Ru3CuGa4 (R-3m)

This crystal was derived from Ru3PtGa4 (R-3m; itself a constructed crystal) by replacing Pt by Cu.

How was it computed?
r2SCAN: meta-GGA DFT (VASP), gave the structure
SevenNet-l3i5: machine-learned potential, relaxed for itself

Computing times, on virtual CPUs of a shared Intel Xeon server
Method | k-points | One run
r2SCAN (VASP) | 10×10×10 | not given
r2SCAN (GPAW) | 10×10×10 | 8 min on 8 CPUs
SevenNet-l3i5 | n/a | under 1 s on 1 CPU
One run is the wall time to compute the 8-atom cell from scratch, at fixed geometry with those k-points, plus any analysis of its bands, orbitals and charges, which differs between methods.

The density of states is a broadened average over interpolated bands, and can be 20% or more from the value at the Fermi level itself.

Where are the atoms?
Trigonal, R-3m (No. 166, hexagonal axes), with a = 4.240 Å, c = 20.680 Å
Ga 6c (0, 0, 0.1223), 6c (0, 0, 0.3729)
Ru 3a (0, 0, 0), 6c (0, 0, 0.2445)
Cu 3b (0, 0, 1/2)

What is known of its stability?
At 0 K, SevenNet-l3i5 finds no imaginary vibration in a supercell of 32 atoms.

What does the calculation predict?
Property | Method and value
Formation energy (eV/atom) | r2SCAN gives −0.302, SevenNet-l3i5 gives −0.253
Volume per atom (Å³) | r2SCAN gives 13.41, SevenNet-l3i5 gives 13.92
Bulk modulus (GPa) | SevenNet-l3i5 gives 157
Density of states at E_F (states/eV per atom) | r2SCAN gives 0.26

It has no band gap in r2SCAN, and the states at the Fermi level are mainly Ru d.